Relaxed structures: InAs/In0.25Al0.1875Ga0.5625As on In0.625Al0.375As(001)

Each layer is strained to the substrate's lattice, and an alloy is one quasirandom cell.

Bulk In0.25Al0.1875Ga0.5625As, strained in its (001) plane (3 Al, 16 As, 9 Ga and 4 In atoms), relaxed in r2SCAN+rVV10:
32
Lattice="8.3835 0 0 0 8.3835 0 0 0 11.1905" pbc="T T T"
Ga 4.209 4.213 0.658
Ga 8.371 4.212 0.667
In 4.213 8.371 0.679
In 8.364 8.371 0.681
As 2.087 4.284 1.993
As 6.304 4.195 2.078
As 2.097 8.284 2.19
As 6.288 0.004 2.281
In 2.076 2.147 3.525
Al 6.306 2.146 3.526
Ga 2.079 6.23 3.518
Al 6.302 6.242 3.518
As 4.191 6.179 4.834
As 4.289 2.201 4.916
As 8.382 6.27 4.918
As 8.288 2.101 5.001
Ga 4.208 4.21 6.306
Ga 8.367 4.206 6.314
In 4.205 8.362 6.318
Ga 8.366 8.361 6.337
As 2.096 4.19 7.642
As 6.286 4.202 7.673
As 2.006 0 7.773
As 6.377 8.373 7.806
Ga 2.079 2.146 9.068
Al 6.303 2.144 9.074
Ga 2.079 6.237 9.058
Ga 6.303 6.237 9.063
As 0 2.203 10.433
As 4.192 2.189 10.408
As 4.202 6.201 10.383
As 8.372 6.187 10.408

A superlattice of the two layers (5 Al, 48 As, 12 Ga and 31 In atoms), relaxed in r2SCAN:
96
Lattice="8.3835 0 0 0 8.3835 0 0 0 35.5798" pbc="T T T"
In 4.212 8.354 0.813
In 8.366 8.352 0.807
In 4.212 4.217 0.867
In 8.363 4.216 0.861
As 2.094 4.192 2.393
As 6.289 4.212 2.441
As 2.095 8.378 2.356
As 6.29 8.356 2.401
In 2.096 2.084 3.939
In 2.096 6.295 3.946
In 6.289 2.082 3.951
In 6.288 6.295 3.999
As 0.004 2.092 5.512
As 4.189 2.091 5.511
As 0.015 6.289 5.53
As 4.178 6.288 5.53
In 0.005 0.003 7.082
In 4.188 0.003 7.082
In 0.005 4.186 7.082
In 4.188 4.185 7.083
As 2.096 0 8.643
As 6.289 4.19 8.647
As 6.288 8.382 8.637
As 2.096 4.189 8.653
In 2.095 2.088 10.205
In 6.289 2.088 10.205
In 2.096 6.294 10.208
In 6.289 6.293 10.207
As 0.003 2.077 11.767
As 4.191 2.079 11.762
As 0.001 6.305 11.774
As 4.192 6.304 11.77
In 0.006 4.187 13.3
In 4.187 4.187 13.296
In 0.005 0.004 13.364
In 4.188 0.005 13.357
As 6.287 4.175 14.837
As 2.101 0.005 14.945
As 6.285 0.017 14.927
As 2.099 4.188 14.858
In 6.284 6.248 16.407
In 2.101 2.137 16.473
In 6.285 2.138 16.468
In 2.102 6.25 16.459
As -0.001 2.192 18.036
As 4.219 6.192 18.002
As 8.359 6.199 17.984
As 4.195 2.198 18.052
Ga 8.362 4.219 19.429
Ga 4.216 4.218 19.463
In 4.222 8.366 19.471
In 8.358 8.365 19.464
As 2.077 4.287 20.769
As 6.313 4.197 20.867
As 2.096 8.28 20.967
As 6.292 0.002 21.072
In 2.071 2.147 22.296
Al 6.31 2.147 22.308
Ga 2.074 6.23 22.296
Al 6.305 6.242 22.303
As 4.19 6.179 23.609
As 4.286 2.204 23.685
As 8.381 6.271 23.697
As 8.289 2.102 23.776
Ga 4.208 4.21 25.078
Ga 8.366 4.206 25.087
In 4.204 8.364 25.087
Ga 8.366 8.362 25.109
As 2.095 4.191 26.409
As 6.287 4.201 26.44
As 2.004 0.001 26.542
As 6.378 8.375 26.574
Ga 2.075 2.149 27.831
Al 6.304 2.146 27.838
Ga 2.075 6.236 27.822
Ga 6.304 6.236 27.828
As 4.2 6.203 29.137
As 4.19 2.192 29.159
As 8.381 2.213 29.199
As 8.371 6.182 29.177
Ga 4.207 4.214 30.596
Ga 8.366 4.214 30.641
In 4.212 8.375 30.615
In 8.362 8.375 30.622
As 6.276 4.194 32.035
As 2.105 4.28 31.95
As 2.097 8.29 32.122
As 6.284 0.006 32.209
In 2.099 2.139 33.48
Al 6.283 2.135 33.469
Ga 2.1 6.242 33.454
Al 6.283 6.254 33.456
As 4.194 6.257 34.802
As 8.381 6.255 34.792
As 4.298 2.119 34.901
As 8.277 2.12 34.892
